Relaxed structures: amorphous Ge25Se46Te29

A learned potential made each cell by melting and quenching, and DFT then relaxed it at 0 K.

A cell of the glass, with its volume free (Ge25Se46Te29), relaxed in r2SCAN+rVV10:
100
Lattice="14.7495 0 0 0 14.7495 0 0 0 14.7495" pbc="T T T"
Ge 6.715 3.373 0.096
Te 2.477 1.904 0.24
Ge 12.214 8.801 0.295
Se 12.928 2.123 0.36
Se 9.951 8.066 0.371
Te 1.96 5.319 0.452
Ge 7.757 13.177 0.689
Se 0.115 13.721 0.711
Se 8.988 2.895 0.75
Se 12.129 11.1 0.928
Te 6.01 7.036 1.141
Ge 2.223 14.43 1.577
Te 7.925 10.785 1.731
Se 3.94 12.77 1.651
Ge 4.205 5.367 1.896
Se 5.256 3.207 2.024
Te 9.848 6.084 1.991
Se 13.476 7.624 1.954
Se 2.699 8.829 2.151
Se 6.776 14.733 2.236
Ge 8.53 1.559 2.642
Ge 0.456 8.94 2.94
Se 0.09 11.276 3.125
Se 10.609 0.819 3.492
Se 1.991 0.685 3.708
Se 6.694 11.082 3.916
Ge 13.09 3.12 4.076
Se 3.901 6.195 4.134
Te 8.419 6.967 4.127
Se 7.858 2.946 4.457
Te 10.197 10.93 4.64
Ge 8.164 12.873 4.905
Se 0.451 4.007 5.191
Te 0.731 7.869 5.304
Ge 13.949 11.355 5.322
Se 4.102 12.684 5.333
Se 13.273 0.958 5.393
Ge 9.932 2.187 5.366
Se 11.926 12.57 5.521
Te 4.372 4.099 5.608
Ge 2.156 14.043 5.624
Se 11.374 3.989 5.851
Se 13.424 9.153 6.097
Te 10.293 6.782 6.178
Se 5.906 0.84 6.598
Ge 0.087 2.199 6.624
Te 4.716 9.445 6.712
Se 0.441 12.785 6.716
Te 9.274 9.387 6.957
Te 6.009 7.041 7.189
Ge 5.439 13.35 7.227
Se 9.836 0.733 7.257
Se 2.111 1.012 7.283
Se 7.497 12.202 7.256
Te 2.683 4.865 7.597
Ge 7.703 1.311 8.1
Te 2.413 9.299 8.123
Se 7.317 3.67 8.332
Te 13.935 5.467 8.516
Se 14.218 2.946 8.842
Te 11.242 10.315 8.997
Te 8.058 7.436 9.132
Se 12.626 14.065 9.201
Se 4.331 13.124 9.257
Te 4.316 5.743 9.681
Te 11.552 6.043 9.693
Se 0.643 12.01 10.05
Se 7.69 0.212 10.211
Te 4.033 1.72 10.241
Te 5.825 11.02 10.229
Ge 12.992 11.959 10.39
Te 9.416 11.781 10.478
Te 7.823 4.039 10.807
Te 3.559 9.495 10.758
Ge 12.769 0.27 11.323
Ge 6.373 1.907 11.323
Te 6.961 8.453 11.406
Te 3.125 3.95 11.484
Te 10.878 1.944 11.553
Se 0.216 1.01 11.892
Ge 1.894 11.33 11.903
Ge 12.384 6.257 12.202
Se 14.152 4.644 12.35
Se 3.004 13.328 12.536
Se 9.54 10.52 12.703
Se 13 8.485 12.785
Se 12.869 12.972 12.76
Ge 12.321 3.355 13.177
Se 2.645 6.967 13.426
Se 6.583 12.931 13.372
Se 6.194 1.398 13.63
Se 10.827 5.151 13.65
Te 6.49 5.627 13.557
Se 0.85 10.529 13.898
Ge 10.897 12.078 13.896
Se 4.71 9.957 13.984
Ge 4.422 12.315 14.124
Ge 0.129 1.038 14.279
Ge 2.59 9.067 14.559
Se 9.858 14.069 14.67

A cell of the glass, with its volume free (Ge25Se46Te29), relaxed in r2SCAN+rVV10:
100
Lattice="14.718 0 0 0 14.718 0 0 0 14.718" pbc="T T T"
Se 5.827 4.586 0.502
Ge 7.598 6.166 0.494
Te 10.734 1.321 0.734
Te 1.99 3.978 0.77
Te 11.789 8.311 0.795
Ge 0.936 10.295 0.866
Te 8.096 0.643 1.006
Se 3.021 11.456 0.959
Se 9.763 5.404 1.134
Se 6.395 7.955 1.546
Se 10.256 11.599 1.837
Se 14.097 11.813 1.864
Se 13.434 6.803 2.014
Se 1.386 8.447 2.348
Ge 12.258 10.349 2.264
Te 2.079 1.771 2.363
Te 4.444 14.221 2.436
Te 14.142 0.855 2.473
Se 6.736 11.276 2.514
Te 3.591 9.715 2.957
Te 5.373 2.067 3.164
Ge 9.509 4.661 3.365
Ge 8.807 10.595 3.433
Se 9.834 2.364 3.5
Te 12.946 3.125 3.72
Ge 7.142 7.412 3.732
Se 9.3 8.313 3.935
Se 7.288 5.069 4.128
Te 3.882 5.544 4.057
Ge 6.035 12.955 4.089
Te 0.54 4.542 4.281
Ge 12.698 7.284 4.272
Se 11.6 13.987 4.287
Se 7.753 14.627 4.418
Se 12.36 9.646 4.529
Ge 2.546 11.992 4.517
Se 11.068 5.609 4.967
Te 0.835 14.616 5.4
Te 3.635 7.875 5.494
Ge 9.57 13.516 5.489
Se 6.14 8.535 5.568
Se 9.039 11.248 5.697
Te 5.397 1.965 5.923
Se 4.679 12.216 5.857
Ge 13.073 14.361 6.135
Ge 3.945 4.099 6.25
Te 14.296 6.709 6.278
Te 1.447 10.437 6.544
Se 9.098 3.062 6.877
Te 1.463 3.727 6.945
Se 12.763 1.773 7.165
Se 12.837 12.579 7.638
Se 5.165 5.441 7.836
Te 13.349 8.969 7.794
Se 9.625 14.021 7.789
Ge 10.563 1.481 7.857
Se 1.611 14.292 7.9
Te 9.459 8.733 8.002
Ge 0.45 12.238 8.114
Ge 8.451 3.163 9.166
Te 11.55 7.616 9.441
Te 5.933 12.218 9.416
Se 6.365 2.048 9.521
Se 2.751 2.92 9.487
Ge 4.884 3.901 9.61
Se 7.539 8.524 9.616
Te 4.053 10.144 9.687
Se 8.62 5.441 9.753
Se 10.189 1.892 10.169
Se 14.193 4.464 10.151
Se 1.656 7.861 10.246
Se 13.973 0.685 10.414
Se 0.127 11.449 10.359
Ge 7.637 10.718 10.632
Te 10.151 11.532 10.57
Se 2.916 13.849 11.012
Ge 1.829 4.943 11.052
Ge 0.56 13.598 11.294
Se 5.137 5.257 11.555
Te 11.17 9.326 11.734
Ge 9.143 5.244 12.07
Ge 13.463 4.777 12.309
Ge 4.238 10.358 12.266
Ge 1.396 8.142 12.503
Ge 13.206 0.767 12.66
Se 11.392 5.954 12.715
Se 8.41 3.122 12.799
Se 3.272 12.518 12.962
Te 2.179 2.555 13.12
Ge 6.07 3.657 13.066
Se 8.039 7.107 13.072
Te 6.739 10.476 13.083
Te 10.748 14.609 13.058
Te 4.743 1.449 13.233
Se 0.064 9.939 13.411
Se 3.566 8.409 13.511
Se 0.382 6.151 13.566
Se 14.669 13.825 13.579
Se 7.66 14.18 13.649
Se 13.567 2.872 13.81

A cell of the glass, with its volume free (Ge25Se46Te29), relaxed in r2SCAN+rVV10:
100
Lattice="14.7882 0 0 0 14.7882 0 0 0 14.7882" pbc="T T T"
Ge 4.716 8.03 0.019
Se 6.825 0.555 0.127
Se 2.984 14.651 0.054
Ge 7.56 13.087 0.205
Se 1.546 3.546 0.985
Se 13.13 10.452 0.951
Te 9.358 3.26 1.205
Se 6.762 7.788 1.165
Se 3.262 9.487 1.209
Se 5.777 11.827 1.189
Ge 11.839 4.082 1.433
Ge 3.557 4.725 1.389
Se 0.295 7.134 1.374
Te 9.894 13.832 1.381
Ge 2.963 1.724 1.542
Se 5.035 2.905 1.748
Ge 13.886 12.482 1.968
Ge 6.791 9.94 2.193
Te 11.306 6.46 2.276
Se 9.139 10.025 2.435
Ge 2.224 7.818 2.568
Se 13.143 2.759 2.94
Ge 13.589 7.174 3.225
Se 1.104 11.929 3.165
Se 3.679 6.094 3.289
Ge 9.38 12.215 3.317
Te 12.44 14.089 3.502
Se 2.215 1.068 3.688
Se 12.934 9.349 3.974
Se 5.522 9.733 4.188
Te 4.317 14.467 4.194
Te 10.023 2.161 4.326
Te 6.947 4.974 4.398
Se 7.534 13.125 4.5
Ge 0.238 10.262 4.692
Se 1.898 8.582 4.775
Se 11.27 12.247 4.796
Te 7.343 2.283 4.976
Ge 13.24 3.951 5.012
Se 14.496 5.951 5.042
Te 8.485 7.75 5.406
Ge 6.794 11.143 5.595
Te 3.032 12.43 5.613
Te 10.892 4.132 6.111
Te 0.17 2.597 6.366
Se 8.803 10.117 6.416
Te 4.08 3.41 6.593
Ge 5.899 5.253 6.799
Se 5.212 7.558 7.032
Se 0.221 10.664 6.976
Te 5.129 12.068 7.361
Te 14.154 13.295 7.365
Se 11.303 7.163 7.534
Te 13.099 1.236 7.86
Ge 8.924 6.916 7.858
Se 1.83 6.008 8.198
Te 7.936 4.518 8.335
Te 10.642 13.164 8.272
Te 1.779 14.028 8.597
Ge 3.665 7.379 8.845
Te 6.597 0.121 8.976
Se 3.735 2.666 8.984
Te 8.083 12.557 9.078
Se 3.186 9.654 9.502
Se 7.933 8.169 9.642
Te 10.219 2.079 9.689
Ge 11.845 7.65 9.769
Se 14.198 7.667 9.916
Ge 2.696 4.65 9.96
Se 11.154 9.884 10.117
Te 14.611 2.643 10.306
Te 11.442 14.559 10.536
Se 4.485 6.11 10.667
Ge 6.319 3.774 10.885
Te 0.876 0.178 11.004
Se 10.886 5.915 11.096
Te 7.933 1.414 11.184
Ge 8.785 6.936 11.518
Se 1.339 4.206 11.802
Se 14.455 11.324 11.755
Te 5.16 13.072 11.847
Ge 14.371 8.946 11.907
Ge 3.208 9.612 11.886
Se 4.551 2.5 12.421
Ge 10.923 9.649 12.433
Se 7.419 5.344 12.627
Se 5.334 9.003 12.726
Se 2.947 11.897 12.662
Se 7.486 12.387 12.652
Se 1.612 8.134 12.827
Se 10.91 11.923 13.112
Te 9.667 3.245 13.18
Se 8.971 8.601 13.234
Se 12.659 8.321 13.43
Ge 4.888 0.526 13.572
Te 11.934 1.634 13.611
Ge 13.224 11.792 13.772
Se 13.07 3.851 14.177
Se 3.901 5.908 14.167
Se 14.251 13.722 14.721

A cell of the glass, with its volume free (Ge25Se46Te29), relaxed in r2SCAN+rVV10:
100
Lattice="14.793 0 0 0 14.793 0 0 0 14.793" pbc="T T T"
Se 3.829 0.521 0.151
Ge 2.558 6.597 0.298
Se 5.34 9.059 0.537
Se 12.092 11.258 0.589
Ge 9.077 7.894 0.745
Ge 12.787 8.994 0.671
Te 0.328 5.312 0.844
Ge 5.761 6.822 1.163
Se 8.566 10.186 1.167
Te 3.462 2.779 1.318
Se 7.149 13.504 1.254
Se 11.289 7.28 1.444
Se 0.522 13.187 1.576
Se 10.867 14.085 1.636
Te 11.1 3.671 1.931
Ge 4.938 14.14 1.902
Te 9.39 1.4 2.116
Ge 13.807 11.549 2.233
Se 3.802 6.078 2.293
Se 14.497 9.258 2.326
Se 3.991 12.004 2.326
Se 7.795 6.646 2.355
Te 5.818 2.732 2.681
Se 14.036 1.115 2.869
Ge 12.285 14.424 3.544
Te 2.111 12.898 3.83
Se 5.228 0.568 3.944
Se 11.824 4.145 4.288
Se 6.339 9.483 4.364
Se 12.983 12.314 4.367
Se 0.998 4.046 4.526
Te 2.391 9.494 4.508
Se 10.211 9.511 4.476
Ge 13.803 2.735 4.567
Se 10.527 0.478 4.929
Se 8.927 6.059 5.499
Se 2.045 7.142 5.537
Se 5.402 5.745 5.563
Ge 8.229 10.057 5.657
Ge 4.549 10.259 5.767
Se 13.751 8.462 5.859
Te 2.45 2.639 6.107
Te 4.2 12.798 6.056
Se 8.234 12.381 6.194
Ge 11.468 8.804 6.374
Se 13.905 1.514 6.625
Te 6.408 2.723 6.742
Ge 11.599 1.224 6.944
Te 10.975 6.327 6.937
Ge 7.275 5.173 6.952
Ge 3.906 6.974 6.975
Te 1.154 11.434 7.297
Se 7.835 0.74 7.673
Se 4.562 9.061 7.844
Se 8.311 9.212 7.889
Ge 14.079 9.673 7.894
Se 14.418 4.809 7.98
Se 11.435 13.946 8.042
Se 10.73 3.127 8.085
Ge 1.878 4.065 8.236
Ge 7.786 11.514 8.347
Se 11.755 10.119 8.352
Se 3.477 5.703 8.919
Te 0.586 13.571 8.932
Te 3.957 1.21 9.143
Se 5.618 12.132 9.182
Ge 9.004 2.009 9.307
Te 7.71 5.967 9.413
Se 0.364 8.335 9.565
Ge 14.182 6.186 9.887
Se 2.177 2.736 10.184
Se 9.07 12.312 10.159
Ge 11.904 14.656 10.255
Te 2.89 13.75 10.431
Se 13.718 1.407 10.473
Te 7.226 3.523 10.513
Te 11.619 6.168 10.583
Ge 6.911 12.518 11.136
Se 9.984 0.969 11.186
Te 12.42 12.375 11.449
Te 1.844 10.798 11.49
Se 0.698 5.309 11.678
Te 3.35 8.379 11.693
Se 6.261 14.635 12.083
Se 10.127 9.359 12.574
Te 11.88 4.641 12.84
Se 6.481 10.859 12.766
Te 13.501 1.27 13.009
Se 3.791 5.631 13.068
Te 8.45 7.417 13.052
Te 13.88 8.596 13.149
Te 14.326 13.431 13.15
Ge 14.007 6.034 13.409
Se 9.61 13.066 13.408
Ge 8.674 10.88 13.669
Ge 7.732 14.421 13.941
Te 6.112 5.12 14.026
Te 2.569 11.411 14.087
Te 8.823 2.004 14.239
Ge 3.234 8.902 14.215

A cell of the glass, with its volume free (Ge25Se46Te29), relaxed in r2SCAN+rVV10:
100
Lattice="14.8684 0 0 0 14.8684 0 0 0 14.8684" pbc="T T T"
Se 11.498 14.343 0.168
Se 7.918 13.389 0.475
Se 10.99 3.311 0.957
Te 4.783 13.764 1.319
Te 5.464 3.796 1.402
Se 2.215 13.762 1.579
Ge 12.228 10.661 1.69
Ge 11.731 1.22 1.81
Ge 9.924 13.453 1.763
Se 1.914 7.051 1.921
Ge 0.55 8.99 1.895
Se 13.71 12.508 2.054
Ge 14.596 3.613 2.178
Se 6.378 7.52 2.213
Se 14.023 1.31 2.462
Se 13.13 8.602 2.52
Se 10.11 6.678 2.671
Se 10.148 11.251 2.685
Ge 11.129 4.556 2.983
Te 7.584 3.552 3.245
Te 2.148 3.675 3.199
Te 5.917 0.537 3.264
Se 10.207 0.301 3.409
Ge 7.918 6.141 3.447
Se 1.693 10.345 3.443
Se 13.367 5.137 3.509
Ge 2.086 6.156 4.127
Ge 14.742 11.734 4.063
Ge 5.619 8.001 4.43
Se 7.208 13.547 4.512
Se 5.058 10.301 4.612
Se 10.304 3.301 4.769
Se 1.121 13.411 5.173
Se 4.087 6.426 5.384
Te 3.991 2.05 5.527
Se 13.167 10.713 5.505
Se 14.56 2.138 5.588
Se 0.278 6.682 5.601
Se 7.545 7.213 5.585
Se 8.213 10.921 6.413
Ge 14.543 14.804 6.481
Se 6.304 1.801 6.68
Ge 6.723 14.347 6.718
Se 12.235 14.286 6.663
Ge 5.864 10.767 6.796
Te 9.934 4.902 7.047
Se 2.003 9.933 7.131
Se 2.899 3.79 7.169
Ge 14.567 10.455 7.382
Ge 0.83 2.699 7.59
Ge 1.091 7.774 7.559
Te 4.724 12.962 7.618
Se 9.938 2.601 8.096
Se 8.717 14.345 8.097
Se 5.373 8.928 8.202
Te 13.679 4.296 8.335
Te 6.135 5.175 8.371
Se 13.845 8.445 8.437
Ge 8.88 12.014 8.404
Te 0.923 0.378 8.727
Ge 12.443 13.119 8.725
Se 11.064 11.176 8.825
Te 9.429 8.176 8.904
Se 14.62 12.179 9.001
Se 2.288 6.367 9.066
Ge 12.062 2.197 9.238
Te 8.633 5.635 9.628
Ge 7.196 9.197 9.748
Te 4.247 1.664 10.113
Se 7.509 11.495 10.267
Te 4.918 4.264 10.649
Ge 14.028 4.595 10.921
Te 12.232 14.578 10.866
Te 6.334 0.202 11.146
Ge 1.522 7.33 11.119
Se 1.228 3.493 11.305
Se 1.926 9.665 11.27
Se 14.075 6.854 11.612
Se 6.428 8.012 11.657
Te 11.959 3.35 11.785
Se 12.905 12.463 12.195
Te 2.402 13.312 12.349
Te 10.173 6.153 12.643
Te 4.854 12.186 12.806
Se 2.894 6.632 12.925
Te 8.341 3.908 12.979
Te 10.654 11.554 13.011
Te 8.434 8.274 13.223
Ge 0.726 2.77 13.518
Ge 2.551 8.96 13.479
Se 14.556 0.624 13.599
Te 6.067 1.595 13.566
Te 8.566 0.958 14.416
Se 0.429 9.474 14.448
Se 11.796 9.787 14.368
Ge 1.879 14.854 14.369
Se 2.815 2.185 14.474
Te 6.713 5.549 14.579
Te 14.455 4.723 14.707
Te 4.435 10.199 14.73

A cell of the glass, with its volume free (Ge25Se46Te29), relaxed in r2SCAN+rVV10:
100
Lattice="14.8 0 0 0 14.8 0 0 0 14.8" pbc="T T T"
Se 13.372 4.509 0.509
Te 2.675 6.084 0.568
Se 14.772 11.587 0.593
Se 3.628 12.691 0.591
Ge 2.207 10.798 0.785
Te 5.78 11.334 1.226
Ge 13.777 2.432 1.638
Te 3.757 2.093 1.753
Te 7.867 3.146 1.782
Se 14 8.008 1.847
Se 12.54 13.842 1.938
Te 11.106 10.826 2.06
Ge 1.517 7.585 2.368
Ge 13.787 10.298 2.358
Te 4.102 4.76 2.526
Te 7.721 0.526 2.713
Te 11.518 1.651 2.65
Se 2.657 9.646 2.808
Te 10.925 4.49 3.073
Te 7.325 9.407 3.075
Te 10.008 8.5 3.232
Se 1.452 14.166 3.157
Se 0.409 3.069 3.448
Ge 5.367 1.245 3.62
Ge 14.089 13.45 3.742
Se 7.677 6.337 3.961
Te 10.556 12.79 4.021
Te 6.241 12.324 4.109
Te 8.187 3.747 4.491
Se 14.25 11.162 4.49
Ge 0.913 1.082 4.738
Te 13.086 5.051 4.749
Te 1.684 6.35 4.655
Se 4.492 14.097 4.681
Se 5.63 3.023 5.191
Te 12.476 7.701 5.424
Se 13.714 0.039 5.631
Te 8.873 11.132 5.586
Se 0.248 8.097 5.851
Te 10.248 1.05 6.075
Te 2.687 1.803 6.349
Ge 7.306 6.547 6.326
Se 4.985 5.986 6.573
Se 3.42 9.416 6.827
Se 7.987 0.262 6.979
Se 8.847 5.057 7.292
Se 7.265 8.64 7.481
Se 1.401 12.5 7.453
Ge 8.754 12.846 7.566
Se 5.264 12.868 7.703
Ge 4.983 7.989 7.867
Ge 3.431 11.445 8.098
Se 11.388 1.925 8.227
Te 1.676 5.473 8.206
Se 11.022 12.933 8.268
Se 10.734 8.786 8.475
Se 12.673 5.653 8.625
Se 0.626 3.298 8.923
Te 5.505 3.323 9.096
Te 7.1 11.777 9.301
Ge 7.612 5.337 9.477
Te 0.125 8.921 9.511
Ge 10.762 0.084 9.618
Ge 12.603 7.792 9.588
Te 3.042 0.415 9.812
Ge 3.728 5.203 9.772
Ge 0.979 12.348 9.811
Se 4.523 7.439 10.147
Ge 13.925 4.555 10.299
Se 2.961 11.129 10.404
Se 8.547 0.423 10.467
Se 9.468 4.13 10.521
Se 13.915 11.073 10.529
Ge 9.999 8.876 10.73
Se 0.799 14.505 10.808
Te 9.728 11.434 11.033
Se 7.871 7.878 11.067
Ge 5.073 2.87 11.654
Se 12.695 3.118 11.702
Se 11.852 14.482 11.69
Se 11.816 7.868 11.847
Se 3.17 4.318 11.908
Te 4.73 0.332 12.013
Se 0.159 5.911 11.996
Se 5.866 10.931 12.249
Ge 9.67 0.238 12.558
Ge 8.783 3.991 12.737
Ge 8.109 11.267 13.019
Ge 14.337 3.933 13.227
Se 6.464 4.001 13.223
Ge 8.005 7.596 13.424
Se 1.269 2.329 13.511
Se 2.682 9.408 13.701
Se 9.925 2.221 13.891
Ge 5.04 9.6 14.072
Se 9.386 5.823 14.217
Se 5.782 7.34 14.224
Te 8.396 13.526 14.3
Se 8.998 9.529 14.405
Te 14.497 0.667 14.68
